Relaxed point defects in Cu2ZnSiSe2S2 (C2)

Each is one defect in a periodic cell, named by the atoms that it adds and removes. Nearby atoms may have rearranged, and its site needn't be the most stable one. Unless it was free, the lattice is the bulk crystal's, which may come from another functional.

As in place of one Se atom (AsCu32S32Se31Si16Zn16, charge -1), relaxed in r2SCAN:
128
Lattice="14.3696 0 -4.8131 4.7273 10.7265 -9.6497 -4.7273 10.7265 9.6497" pbc="T T T"
Si 17.906 10.81 -12.057
S 16.199 11.987 -11.502
Cu 14.402 10.713 -10.998
Se 12.591 12.162 -10.303
Zn 10.731 10.678 -9.645
Se 14.88 9.481 -8.976
Se 8.877 12.162 -8.986
Se 14.872 14.845 -8.967
Cu 13.072 8.033 -8.288
Cu 7.074 10.704 -8.289
Cu 13.079 13.395 -8.281
S 11.266 9.316 -7.782
S 5.265 11.972 -7.796
S 11.275 14.68 -7.786
Si 9.55 8.12 -7.229
Si 9.555 13.493 -7.235
Si 15.538 16.169 -7.234
S 13.836 6.634 -6.683
S 7.837 9.316 -6.676
S 13.839 11.996 -6.673
S 7.838 14.664 -6.698
S 13.825 17.37 -6.668
Cu 12.037 5.346 -6.163
Cu 6.024 8.039 -6.177
Cu 12.032 10.715 -6.175
Cu 5.993 13.425 -6.205
Cu 12.022 16.081 -6.173
Se 10.226 6.8 -5.478
Se 4.214 9.485 -5.485
Se 10.228 12.163 -5.483
Se 10.202 17.515 -5.478
As 4.306 14.825 -5.431
Zn 2.472 13.44 -4.87
Zn 14.339 2.642 -4.78
Zn 8.376 5.31 -4.809
Zn 2.365 8 -4.826
Zn 8.366 10.68 -4.807
Zn 8.323 16.029 -4.831
Se 12.516 4.135 -4.151
Se 6.515 6.8 -4.159
Se 12.51 9.486 -4.154
Se 6.521 12.161 -4.168
Se 12.51 14.846 -4.151
Se 12.515 20.198 -4.16
Se 6.488 17.525 -4.14
Cu 10.729 2.678 -3.453
Cu 4.706 5.353 -3.464
Cu 10.705 8.033 -3.458
Cu 4.696 10.734 -3.467
Cu 10.7 13.396 -3.459
Cu 4.656 16.053 -3.491
Cu 10.705 18.757 -3.465
S 2.898 6.635 -2.962
S 8.9 9.313 -2.953
S 2.879 12.001 -2.969
S 8.89 14.679 -2.961
S 8.91 20.053 -2.954
S 8.91 3.953 -2.947
S 2.88 17.372 -2.939
Si 7.194 2.76 -2.405
Si 1.181 5.438 -2.408
Si 7.183 8.125 -2.403
Si 1.194 10.806 -2.41
Si 7.169 13.483 -2.41
Si 7.192 18.852 -2.419
S 5.473 3.953 -1.856
S 11.474 6.642 -1.864
S 5.467 9.323 -1.863
S 11.471 11.998 -1.851
S 11.472 17.362 -1.852
S 5.475 20.05 -1.855
S 5.47 14.689 -1.849
Cu 3.661 2.672 -1.356
Cu 3.665 8.035 -1.353
Cu 3.662 13.395 -1.366
Cu 9.663 16.075 -1.354
Cu 9.686 5.353 -1.338
Cu 9.663 10.715 -1.346
Cu 3.671 18.764 -1.347
Se 1.851 4.116 -0.658
Se 7.859 6.799 -0.656
Se 1.85 9.475 -0.656
Se 7.855 12.162 -0.652
Se 1.849 14.844 -0.661
Se 7.862 17.529 -0.657
Se 1.857 20.209 -0.664
Zn 6.007 5.315 0.007
Zn -0.004 7.978 0.013
Zn 11.999 7.952 -0.002
Zn 6 10.677 0.004
Zn 0.002 13.358 -0.003
Zn 12.004 13.356 0.011
Zn 6.01 16.031 0.003
Zn 0.001 18.722 -0.002
Se 4.151 6.797 0.667
Se 10.156 9.479 0.672
Se 4.146 12.166 0.665
Se 10.151 14.844 0.67
Se 4.15 17.524 0.669
Cu 2.33 5.357 1.366
Cu 8.341 8.036 1.364
Cu 2.342 10.711 1.361
Cu 8.341 13.395 1.368
Cu 2.34 16.074 1.359
S 0.526 6.648 1.845
S 6.532 9.319 1.87
S 0.533 11.998 1.864
S 6.537 14.682 1.875
S 0.535 17.362 1.866
Si 4.818 8.12 2.42
Si -1.183 10.797 2.414
Si 10.82 10.803 2.424
Si 4.825 13.483 2.42
Si -1.182 16.168 2.412
Si -1.147 5.388 2.501
S 3.104 9.313 2.973
S 9.114 12.004 2.98
S 3.109 14.682 2.973
Cu 1.3 8.016 3.47
Cu 7.304 10.719 3.477
Cu 1.302 13.395 3.471
Se -0.513 9.475 4.164
Se 5.493 12.165 4.175
Se -0.508 14.845 4.165
Zn 3.644 10.674 4.83
Se 1.786 12.163 5.493
Cu -0.026 10.712 6.18
S -1.832 11.998 6.686

As in place of one Se atom (AsCu32S32Se31Si16Zn16, charge +1), relaxed in r2SCAN:
128
Lattice="14.3696 0 -4.8131 4.7273 10.7265 -9.6497 -4.7273 10.7265 9.6497" pbc="T T T"
Si 17.883 10.809 -12.033
S 16.178 11.999 -11.499
Cu 14.385 10.718 -10.994
Se 12.572 12.157 -10.304
Zn 10.715 10.672 -9.65
Zn 16.729 7.994 -9.634
Se 14.872 9.479 -8.978
Se 8.865 12.169 -8.991
Se 14.86 14.839 -8.983
Cu 13.058 8.043 -8.287
Cu 7.027 10.753 -8.293
Cu 13.063 13.394 -8.289
S 11.248 9.321 -7.789
S 5.232 12.037 -7.781
S 11.262 14.681 -7.781
Si 15.542 5.442 -7.227
Si 9.534 8.123 -7.239
Si 15.548 10.799 -7.223
Si 9.552 13.48 -7.234
Si 15.526 16.147 -7.232
S 13.828 6.64 -6.686
S 7.816 9.328 -6.693
S 13.824 11.996 -6.674
S 7.84 14.686 -6.684
S 13.833 17.377 -6.679
Cu 12.027 5.355 -6.174
Cu 6.016 8.042 -6.18
Cu 12.024 10.709 -6.177
Cu 12.026 16.087 -6.181
Cu 6.022 13.408 -6.149
Se 10.21 6.8 -5.492
Se 4.211 9.49 -5.479
Se 10.217 12.161 -5.476
Se 10.222 17.531 -5.478
As 4.269 14.816 -5.421
Zn 14.337 2.669 -4.835
Zn 8.359 5.309 -4.825
Zn 14.365 7.987 -4.816
Zn 8.368 10.67 -4.822
Zn 2.428 13.406 -4.85
Zn 14.363 13.353 -4.811
Zn 8.363 16.043 -4.813
Se 12.494 4.126 -4.163
Se 6.502 6.8 -4.167
Se 12.499 9.475 -4.158
Se 12.509 14.849 -4.158
Se 6.512 17.535 -4.16
Se 12.518 20.215 -4.153
Se 6.505 12.154 -4.137
Cu 10.702 2.675 -3.46
Cu 4.693 5.355 -3.47
Cu 10.693 8.026 -3.469
Cu 4.681 10.723 -3.453
Cu 10.702 13.402 -3.462
Cu 4.693 16.082 -3.487
Cu 10.696 18.775 -3.464
S 8.893 3.956 -2.957
S 2.891 6.638 -2.96
S 8.894 9.319 -2.958
S 2.871 11.999 -2.964
S 8.9 14.688 -2.953
S 2.886 17.352 -2.995
S 8.892 20.056 -2.953
Si 7.175 2.761 -2.413
Si 7.175 8.121 -2.414
Si 13.179 10.802 -2.405
Si 7.189 13.494 -2.395
Si 13.183 16.169 -2.404
Si 7.186 18.851 -2.404
S 5.462 3.958 -1.861
S 11.474 6.629 -1.87
S 5.462 9.318 -1.856
S 11.466 12.001 -1.855
S 11.47 17.373 -1.856
S 5.459 20.043 -1.863
S 5.469 14.685 -1.842
Cu 3.656 2.679 -1.36
Cu 9.661 10.716 -1.352
Cu 3.659 13.392 -1.363
Cu 3.645 18.742 -1.387
Cu 9.667 5.359 -1.349
Cu 3.659 8.033 -1.35
Cu 9.669 16.088 -1.346
Se 1.851 4.124 -0.659
Se 7.856 6.8 -0.658
Se 1.847 9.476 -0.656
Se 1.848 14.839 -0.666
Se 7.854 17.526 -0.652
Se 1.863 20.208 -0.656
Se 7.86 12.166 -0.65
Zn 5.999 5.314 0.001
Zn 11.99 7.999 -0.039
Zn 5.998 10.68 0.001
Zn 12.002 13.358 0.005
Zn 6.005 16.042 0.019
Zn -0.002 18.717 0.007
Se 4.143 6.794 0.669
Se 10.144 9.481 0.67
Se 4.141 12.16 0.661
Se 10.146 14.844 0.667
Se 4.135 17.526 0.657
Cu 2.325 5.359 1.368
Cu 8.326 8.039 1.359
Cu 2.334 10.714 1.358
Cu 8.338 13.401 1.369
Cu 2.327 16.078 1.351
S 0.522 6.649 1.842
S 6.532 9.326 1.868
S 0.527 11.995 1.862
S 6.531 14.681 1.872
S 0.53 17.365 1.864
Si -1.156 5.397 2.448
Si 4.815 8.127 2.415
Si 10.823 10.811 2.412
Si 4.813 13.484 2.413
S 3.102 9.318 2.97
S 9.108 11.999 2.974
S 3.097 14.681 2.96
Cu 1.296 8.028 3.458
Cu 7.296 10.722 3.479
Cu 1.293 13.398 3.467
Se -0.51 9.479 4.158
Se 5.49 12.165 4.172
Se -0.516 14.847 4.161
Zn 3.635 10.678 4.826
Se 1.775 12.161 5.486
Cu -0.034 10.714 6.177
S -1.832 12.003 6.684

As in place of one Se atom (AsCu32S32Se31Si16Zn16, atomic moments summing to 0.8 μB), relaxed in r2SCAN:
128
Lattice="14.3696 0 -4.8131 4.7273 10.7265 -9.6497 -4.7273 10.7265 9.6497" pbc="T T T"
Si 17.886 10.81 -12.039
S 16.181 11.993 -11.501
Cu 14.388 10.713 -10.994
Se 12.579 12.162 -10.305
Zn 10.727 10.677 -9.646
Se 14.875 9.48 -8.976
Se 8.871 12.168 -8.987
Se 14.865 14.838 -8.979
Cu 13.066 8.037 -8.286
Cu 7.037 10.746 -8.289
Cu 13.068 13.393 -8.285
S 11.258 9.319 -7.785
S 5.236 12.031 -7.779
S 11.266 14.681 -7.781
Si 15.547 5.443 -7.225
Si 9.542 8.125 -7.236
Si 9.554 13.487 -7.234
Si 15.533 16.149 -7.237
S 13.833 6.638 -6.681
S 7.825 9.326 -6.689
S 13.831 11.997 -6.674
S 7.844 14.69 -6.689
S 13.838 17.371 -6.676
Cu 12.029 5.355 -6.173
Cu 6.021 8.04 -6.18
Cu 12.026 10.712 -6.176
Cu 6.02 13.413 -6.154
Cu 12.029 16.084 -6.177
Se 10.216 6.804 -5.486
Se 4.213 9.489 -5.483
Se 10.221 12.165 -5.479
Se 10.221 17.529 -5.479
As 4.268 14.817 -5.426
Zn 2.43 13.402 -4.854
Zn 14.343 2.666 -4.826
Zn 8.365 5.311 -4.818
Zn 2.361 7.996 -4.822
Zn 14.367 7.992 -4.813
Zn 8.371 10.672 -4.818
Zn 14.366 13.355 -4.814
Zn 8.363 16.043 -4.817
Se 12.504 4.132 -4.158
Se 6.507 6.803 -4.162
Se 12.506 9.483 -4.156
Se 12.512 14.849 -4.155
Se 6.514 17.536 -4.159
Se 12.521 20.212 -4.155
Se 6.514 12.152 -4.138
Cu 10.712 2.676 -3.459
Cu 4.7 5.354 -3.467
Cu 10.7 8.032 -3.463
Cu 4.685 10.721 -3.458
Cu 10.705 13.399 -3.459
Cu 4.698 16.07 -3.485
Cu 10.705 18.768 -3.462
S 8.9 3.955 -2.955
S 2.895 6.636 -2.961
S 8.897 9.318 -2.956
S 2.875 11.998 -2.966
S 8.9 14.684 -2.954
S 2.892 17.353 -2.988
S 8.9 20.051 -2.955
Si 7.184 2.762 -2.41
Si 7.179 8.124 -2.408
Si 1.182 10.803 -2.409
Si 13.184 10.802 -2.405
Si 7.19 13.489 -2.397
Si 13.185 16.169 -2.401
Si 7.19 18.854 -2.409
S 5.468 3.956 -1.859
S 11.473 6.636 -1.865
S 5.465 9.32 -1.857
S 11.47 12 -1.851
S 11.473 17.369 -1.853
S 5.466 20.044 -1.859
S 5.472 14.678 -1.841
Cu 3.661 2.675 -1.359
Cu 3.661 8.034 -1.352
Cu 3.658 13.389 -1.362
Cu 3.652 18.745 -1.376
Cu 9.672 5.355 -1.347
Cu 9.665 10.714 -1.349
Cu 9.669 16.083 -1.348
Se 1.856 4.123 -0.661
Se 7.857 6.8 -0.658
Se 1.85 9.478 -0.658
Se 1.852 14.843 -0.665
Se 7.858 17.528 -0.655
Se 1.862 20.211 -0.655
Se 7.861 12.164 -0.649
Zn 6.002 5.315 0.004
Zn 11.996 7.997 -0.027
Zn 5.999 10.677 0.004
Zn 12.005 13.359 0.009
Zn 6.008 16.041 0.016
Zn 0 18.718 0.004
Se 4.147 6.798 0.668
Se 10.149 9.481 0.675
Se 4.144 12.162 0.664
Se 10.15 14.845 0.67
Se 4.141 17.526 0.662
Cu 2.325 5.363 1.363
Cu 8.334 8.034 1.362
Cu 2.337 10.713 1.36
Cu 8.342 13.399 1.37
Cu 2.334 16.076 1.356
S 0.521 6.65 1.842
S 6.534 9.322 1.868
S 0.53 11.998 1.862
S 6.534 14.681 1.872
S 0.533 17.363 1.865
Si 4.818 8.125 2.416
Si 10.822 10.81 2.419
Si 4.818 13.484 2.417
Si -1.16 5.406 2.457
S 3.104 9.316 2.97
S 9.11 12 2.977
S 3.103 14.681 2.966
Cu 1.296 8.027 3.458
Cu 7.299 10.719 3.477
Cu 1.297 13.396 3.468
Se -0.508 9.483 4.161
Se 5.491 12.165 4.172
Se -0.511 14.846 4.163
Zn 3.639 10.677 4.828
Se 1.781 12.163 5.489
Cu -0.027 10.714 6.18
S -1.831 12 6.686

Ni in place of one Cu atom (Cu11NiS12Se12Si6Zn6, charge +1, atomic moments summing to 1.8 μB), loosely relaxed in r2SCAN:
48
Lattice="3.6393 -8.0449 4.8307 3.6393 8.0449 4.8307 -4.7273 0 9.6497" pbc="T T T"
S 0.487 1.305 1.791
Cu 1.339 -2.611 3.437
Cu 1.311 2.614 3.427
Se -0.504 -1.236 4.158
Zn 3.657 -0.027 4.864
Zn 3.633 5.303 4.851
Se 1.752 -3.894 5.453
Se 1.776 1.429 5.497
Cu -0.026 -0.02 6.194
S 4.174 -1.421 6.689
S -1.824 1.274 6.688
S 4.173 3.956 6.709
Si 2.461 -2.614 7.229
Si 2.459 2.753 7.25
S 0.746 -1.43 7.795
S 0.74 3.939 7.806
Cu -1.083 -2.701 8.314
Cu 4.922 -0.021 8.306
Cu -1.05 2.649 8.321
Se 3.153 -3.966 8.96
Se -2.846 -1.229 9.037
Se 3.128 1.429 9.002
Zn 1.279 -0.062 9.645
Zn 1.282 -5.419 9.652
Zn 1.278 5.309 9.655
Se -0.577 -3.948 10.316
Se 5.4 -1.274 10.309
Se -0.626 1.401 10.334
Cu 3.612 -2.751 10.994
Cu 3.616 2.686 11.002
Ni -2.45 -0.004 11.105
S 1.847 -1.414 11.505
S 1.797 3.942 11.52
Si 0.167 -2.644 12.041
Si 0.094 -7.935 12.081
Si 6.065 0.047 12.056
Si 0.093 2.75 12.102
S -1.545 -1.412 12.607
S 4.389 1.281 12.608
S -1.617 3.951 12.633
Cu 2.602 -0.027 13.136
Se 0.794 -3.927 13.827
Se 0.798 1.421 13.831
Zn -1.126 -5.345 14.412
Se 3.072 -1.252 15.185
Cu 1.259 -2.701 15.849
Cu 1.243 2.677 15.844
S 1.999 1.269 17.45

Ni in place of one Cu atom (Cu11NiS12Se12Si6Zn6, charge +3, atomic moments summing to 1.8 μB), loosely relaxed in r2SCAN:
48
Lattice="3.6393 -8.0449 4.8307 3.6393 8.0449 4.8307 -4.7273 0 9.6497" pbc="T T T"
S 0.483 1.303 1.821
Cu 1.32 2.65 3.436
Cu 1.338 -2.625 3.451
Se -0.497 -1.249 4.169
Zn 3.645 5.308 4.838
Zn 3.641 -0.041 4.852
Se 1.763 -3.911 5.452
Se 1.771 1.429 5.489
Cu -0.042 -0.002 6.199
S 4.172 -1.41 6.688
S -1.832 1.295 6.677
S 4.167 3.967 6.703
Si 2.461 -2.633 7.225
Si 2.458 2.747 7.254
S 0.752 -1.418 7.786
S 0.74 3.948 7.811
Cu -1.059 -2.678 8.296
Cu 4.942 -0.013 8.3
Cu -1.059 2.659 8.31
Se 3.151 -3.954 8.97
Se -2.834 -1.225 9.03
Se 3.134 1.42 9.007
Zn 1.283 -5.418 9.626
Zn 1.287 -0.076 9.653
Zn 1.279 5.306 9.668
Se -0.584 -3.954 10.296
Se 5.402 -1.279 10.305
Se -0.622 1.394 10.322
Cu 3.613 -2.733 11.002
Cu 3.611 2.692 11.005
Ni -2.44 0.004 11.089
S 1.837 -1.42 11.518
S 1.8 3.94 11.526
Si 0.096 -7.953 12.08
Si 0.157 -2.659 12.051
Si 6.066 0.042 12.064
Si 0.097 2.729 12.086
S -1.557 -1.419 12.597
S 4.38 1.272 12.609
S -1.6 3.949 12.621
Cu 2.587 -0.012 13.141
Se 0.787 -3.948 13.848
Se 0.787 1.423 13.84
Zn -1.115 -5.381 14.441
Se 3.063 -1.256 15.179
Cu 1.238 2.694 15.845
Cu 1.247 -2.685 15.854
S 2.004 1.281 17.448

Ni in place of one Cu atom (Cu11NiS12Se12Si6Zn6, atomic moments summing to 1 μB), loosely relaxed in r2SCAN:
48
Lattice="3.6393 -8.0449 4.8307 3.6393 8.0449 4.8307 -4.7273 0 9.6497" pbc="T T T"
S 0.543 1.271 1.862
Cu 1.344 -2.638 3.443
Cu 1.313 2.648 3.464
Se -0.498 -1.241 4.149
Zn 3.635 -5.414 4.834
Zn 3.646 -0.028 4.855
Se 1.778 -3.907 5.469
Se 1.772 1.436 5.498
Cu -0.031 -0.021 6.185
S 4.173 -1.413 6.699
S -1.834 1.268 6.686
S 4.168 3.962 6.699
Si 2.455 -7.959 7.229
Si 2.46 -2.606 7.24
Si 2.462 2.752 7.246
S 0.744 -1.418 7.793
S 0.738 3.932 7.803
Cu -1.068 -2.71 8.286
Cu 4.935 -0.015 8.311
Cu -1.052 2.632 8.332
Se 3.138 -3.936 8.981
Se -2.833 -1.234 8.962
Se 3.129 1.429 9.004
Zn 1.279 5.315 9.645
Zn 1.277 -5.411 9.655
Zn 1.276 -0.063 9.659
Se -0.584 -3.94 10.313
Se 5.409 -1.26 10.323
Se -0.627 1.375 10.35
Cu 3.611 -2.727 11.011
Ni -2.423 -0.061 11.049
Cu 3.62 2.686 11.007
S 1.824 -1.421 11.515
S 1.789 3.934 11.501
Si 0.085 -7.971 12.053
Si 0.11 -2.614 12.054
Si 0.082 2.75 12.089
S -1.571 -1.363 12.626
S 4.386 1.281 12.617
S -1.617 3.961 12.63
Cu 2.586 -0.015 13.122
Se 0.775 -3.936 13.816
Se 0.789 1.429 13.828
Zn -1.074 5.33 14.479
Se 3.054 -1.258 15.137
Cu 1.248 -2.702 15.84
Cu 1.243 2.673 15.845
S 2.015 1.271 17.451

Ni in place of one Cu atom (Cu31NiS32Se32Si16Zn16, charge -1), relaxed in r2SCAN:
128
Lattice="14.3696 0 -4.8131 4.7273 10.7265 -9.6497 -4.7273 10.7265 9.6497" pbc="T T T"
S 16.2 11.998 -11.493
Cu 14.391 10.719 -10.996
Se 12.573 12.159 -10.305
Zn 10.683 10.691 -9.612
Zn 16.735 13.355 -9.644
Se 14.874 9.479 -8.975
Se 8.802 12.111 -8.955
Se 14.884 14.844 -8.978
Cu 13.063 8.031 -8.281
Ni 7.049 10.697 -8.267
Cu 13.071 13.397 -8.289
S 11.255 9.309 -7.78
S 5.336 11.941 -7.793
S 11.273 14.69 -7.785
Si 9.544 13.47 -7.266
Si 9.509 8.141 -7.216
Si 3.582 10.823 -7.241
S 7.794 9.361 -6.754
S 13.836 6.631 -6.676
S 13.836 11.997 -6.678
S 7.838 14.682 -6.682
S 13.848 17.369 -6.668
Cu 12.033 5.343 -6.165
Cu 6.042 8.044 -6.196
Cu 12.022 10.716 -6.181
Cu 6.042 13.372 -6.2
Cu 12.039 16.085 -6.176
Se 10.223 6.786 -5.473
Se 4.218 9.472 -5.481
Se 10.215 12.165 -5.49
Se 4.229 14.835 -5.491
Se 10.224 17.528 -5.479
Zn 8.363 10.645 -4.893
Zn 8.371 5.318 -4.818
Zn 2.369 7.999 -4.828
Zn 14.368 7.989 -4.814
Zn 14.367 13.359 -4.818
Zn 8.367 16.032 -4.825
Se 6.512 6.803 -4.162
Se 12.514 9.48 -4.155
Se 6.519 12.158 -4.165
Se 12.513 14.845 -4.154
Se 6.513 17.525 -4.154
Se 12.53 4.108 -4.148
Se 12.518 20.208 -4.143
Cu 10.711 2.67 -3.453
Cu 4.709 5.348 -3.462
Cu 10.702 8.028 -3.461
Cu 4.708 10.712 -3.472
Cu 10.703 13.39 -3.471
Cu 4.701 16.073 -3.469
Cu 10.712 18.762 -3.456
S 8.9 3.953 -2.958
S 2.896 6.629 -2.964
S 8.894 9.319 -2.971
S 2.901 11.997 -2.961
S 8.899 14.676 -2.957
S 2.901 17.362 -2.958
S 8.901 20.042 -2.954
Si 7.187 2.758 -2.402
Si 1.184 5.43 -2.401
Si 7.192 8.12 -2.412
Si 1.183 10.806 -2.415
Si 13.185 10.801 -2.402
Si 7.183 13.474 -2.416
Si 1.183 16.172 -2.414
Si 7.178 18.856 -2.401
S 5.468 3.946 -1.853
S 11.476 6.635 -1.851
S 5.474 9.316 -1.856
S 11.472 11.999 -1.854
S 5.474 14.679 -1.856
S 11.473 17.357 -1.851
S 5.467 20.045 -1.848
Cu 3.666 8.031 -1.36
Cu 9.665 10.709 -1.358
Cu 3.665 13.398 -1.355
Cu 3.677 2.643 -1.316
Cu 9.668 5.351 -1.35
Cu 9.666 16.074 -1.349
Cu 3.635 18.785 -1.349
Se 1.857 4.106 -0.657
Se 7.858 6.798 -0.656
Se 1.856 9.479 -0.663
Se 7.863 12.163 -0.653
Se 1.854 14.844 -0.661
Se 7.861 17.526 -0.657
Se 1.884 20.253 -0.587
Zn 0.025 2.572 0.05
Zn 6.008 5.308 0.006
Zn 12.002 7.99 0.013
Zn 6.009 10.673 0.005
Zn 5.997 16.044 0.01
Zn 0.031 18.769 0
Se 4.148 6.801 0.666
Se 10.155 9.471 0.655
Se 4.151 12.163 0.668
Se 10.152 14.844 0.675
Se 4.151 17.527 0.661
Cu 2.339 5.346 1.356
Cu 8.35 8.031 1.366
Cu 2.341 10.713 1.359
Cu 8.351 13.387 1.376
Cu 2.344 16.085 1.359
S 0.534 6.633 1.863
S 6.542 9.317 1.871
S 0.533 11.997 1.86
S 6.541 14.675 1.869
S 0.534 17.366 1.859
Si -1.182 5.433 2.414
Si 4.826 8.122 2.417
Si 4.824 13.487 2.422
Si -1.173 16.173 2.407
S 3.108 9.316 2.969
S 9.126 11.992 2.98
S 3.105 14.679 2.967
Cu 1.3 8.03 3.472
Cu 7.317 10.711 3.483
Cu 1.299 13.396 3.47
Se -0.507 9.483 4.165
Se 5.501 12.161 4.171
Se -0.512 14.844 4.163
Zn 3.644 10.676 4.834
Zn -2.362 13.348 4.834
Se 1.787 12.161 5.491
Cu -0.025 10.715 6.191
S -1.83 11.999 6.694
Si -3.53 10.769 7.261

Au in place of one Cu atom (AuCu31S32Se32Si16Zn16), relaxed in r2SCAN:
128
Lattice="14.3696 0 -4.8131 4.7273 10.7265 -9.6497 -4.7273 10.7265 9.6497" pbc="T T T"
Si 17.865 10.818 -12.049
S 16.151 11.998 -11.488
Cu 14.371 10.699 -10.993
Se 12.59 12.165 -10.303
Zn 10.748 10.667 -9.64
Zn 16.727 13.359 -9.639
Se 14.876 9.476 -8.977
Se 8.932 12.197 -9.006
Se 14.875 14.846 -8.978
Cu 13.075 8.026 -8.285
Cu 13.071 13.398 -8.282
Au 6.947 10.65 -8.069
S 11.277 9.311 -7.772
S 5.105 12.142 -7.77
S 11.28 14.697 -7.771
Si 9.602 8.073 -7.208
Si 9.568 13.491 -7.242
Si 15.55 16.165 -7.225
S 13.846 6.634 -6.678
S 13.84 11.999 -6.677
S 7.846 14.681 -6.688
S 13.833 17.36 -6.682
S 7.906 9.175 -6.496
Cu 12.057 5.334 -6.19
Cu 5.98 7.99 -6.159
Cu 12.04 10.712 -6.168
Cu 12.034 16.086 -6.165
Cu 6.033 13.433 -6.147
Se 10.265 6.755 -5.461
Se 4.211 9.492 -5.494
Se 10.233 12.162 -5.488
Se 4.208 14.86 -5.47
Se 10.222 17.527 -5.479
Zn 14.335 2.676 -4.882
Zn 8.367 5.311 -4.818
Zn 2.364 7.997 -4.828
Zn 8.396 10.692 -4.766
Zn 8.368 16.038 -4.823
Zn 14.359 18.726 -4.824
Se 6.515 12.161 -4.162
Se 12.514 14.844 -4.155
Se 6.51 17.522 -4.161
Se 12.506 20.214 -4.158
Se 12.494 4.129 -4.148
Se 6.505 6.78 -4.135
Se 12.515 9.477 -4.149
Cu 10.694 2.671 -3.46
Cu 4.694 5.34 -3.464
Cu 10.71 8.026 -3.456
Cu 4.704 10.714 -3.468
Cu 10.706 13.395 -3.465
Cu 4.704 16.083 -3.455
Cu 10.707 18.759 -3.462
S 8.893 3.955 -2.955
S 2.901 6.638 -2.967
S 2.897 11.999 -2.966
S 8.901 14.679 -2.96
S 2.894 17.359 -2.964
S 8.9 20.039 -2.96
S 8.909 9.303 -2.929
Si 7.181 2.755 -2.407
Si 1.189 5.442 -2.422
Si 7.183 8.114 -2.395
Si 1.183 10.802 -2.414
Si 7.184 13.487 -2.409
Si 13.186 16.166 -2.403
Si 7.189 18.842 -2.41
S 5.47 3.953 -1.858
S 5.47 9.318 -1.858
S 11.476 12.002 -1.856
S 5.467 14.678 -1.859
S 11.474 17.364 -1.853
S 5.482 20.044 -1.857
S 11.473 6.637 -1.844
Cu 3.659 2.672 -1.371
Cu 3.665 8.033 -1.357
Cu 9.67 10.728 -1.351
Cu 3.662 13.394 -1.356
Cu 9.669 16.077 -1.354
Cu 3.691 18.747 -1.365
Cu 9.667 5.35 -1.349
Se 1.857 4.119 -0.668
Se 1.857 9.481 -0.661
Se 7.856 12.163 -0.661
Se 1.856 14.844 -0.659
Se 7.862 17.522 -0.656
Se 1.84 20.168 -0.742
Se 7.856 6.789 -0.647
Zn 6.002 5.307 0.008
Zn 0.002 7.993 0
Zn 6.002 10.675 0.005
Zn 0.001 13.357 0
Zn 6.003 16.036 0
Se 10.14 9.478 0.641
Se 4.145 6.797 0.662
Se 4.145 12.163 0.665
Se 10.152 14.844 0.667
Se 4.154 17.528 0.671
Cu 2.339 5.348 1.358
Cu 8.341 8.032 1.361
Cu 2.34 10.713 1.359
Cu 8.342 13.396 1.355
Cu 2.341 16.08 1.358
S 0.534 6.634 1.862
S 6.534 9.313 1.865
S 0.534 11.996 1.862
S 6.537 14.676 1.86
S 0.528 17.362 1.85
Si -1.183 5.444 2.417
Si 4.819 8.118 2.416
Si -1.181 10.801 2.415
Si 10.815 10.797 2.392
Si 4.82 13.485 2.416
S 3.106 9.316 2.967
S 9.1 11.988 2.956
S 3.106 14.683 2.966
Cu 1.301 8.031 3.469
Cu 7.294 10.712 3.47
Cu 1.302 13.395 3.468
Se -0.505 9.48 4.167
Se 5.494 12.165 4.17
Se -0.505 14.843 4.161
Zn -2.364 7.995 4.826
Zn 3.639 10.675 4.83
Zn -2.362 13.358 4.82
Se 1.783 12.161 5.488
Cu -0.023 10.714 6.188
S -1.834 11.997 6.677

Pd in place of one Cu atom (Cu11PdS12Se12Si6Zn6, charge +1, atomic moments summing to 1.7 μB), loosely relaxed in r2SCAN:
48
Lattice="3.6393 -8.0449 4.8307 3.6393 8.0449 4.8307 -4.7273 0 9.6497" pbc="T T T"
S 0.347 1.397 1.78
Cu 1.327 -2.529 3.397
Cu 1.317 2.57 3.419
Se -0.526 -1.202 4.142
Zn 3.634 5.308 4.83
Se 1.722 -3.853 5.435
Se 1.795 1.42 5.504
Cu -0.027 -0.015 6.198
S 4.2 -1.442 6.714
S -1.834 1.263 6.679
S 4.178 3.975 6.702
Si 2.47 -2.614 7.229
Si 2.474 2.76 7.249
S 0.762 -1.422 7.798
S 0.748 3.935 7.801
Cu -1.076 -2.678 8.307
Cu 4.927 -0.021 8.311
Cu -1.015 2.613 8.316
Se 3.151 -3.984 8.957
Se -2.864 -1.244 9.001
Se 3.141 1.432 9.001
Zn 1.269 -5.426 9.643
Zn 1.279 5.316 9.649
Zn 1.306 -0.081 9.66
Se -0.565 -3.931 10.315
Se 5.401 -1.269 10.309
Se -0.565 1.396 10.329
Cu 3.636 -2.767 10.977
Cu 3.617 2.708 10.993
Pd -2.52 -0.009 11.246
S 1.87 -1.442 11.508
S 1.802 3.964 11.522
Si 6.013 0.09 12.047
Si 0.084 -7.959 12.062
Si 0.204 -2.674 12.068
Si 0.107 2.745 12.087
S 4.321 1.289 12.612
S -1.618 3.926 12.627
S -1.459 -1.48 12.721
Cu 2.562 -0.036 13.134
Se 0.822 -3.986 13.834
Se 0.801 1.438 13.836
Zn -1.172 -5.319 14.361
Zn -1.029 -0.03 14.553
Se 3.057 -1.263 15.157
Cu 1.271 -2.731 15.839
Cu 1.25 2.7 15.842
S 1.994 1.261 17.424
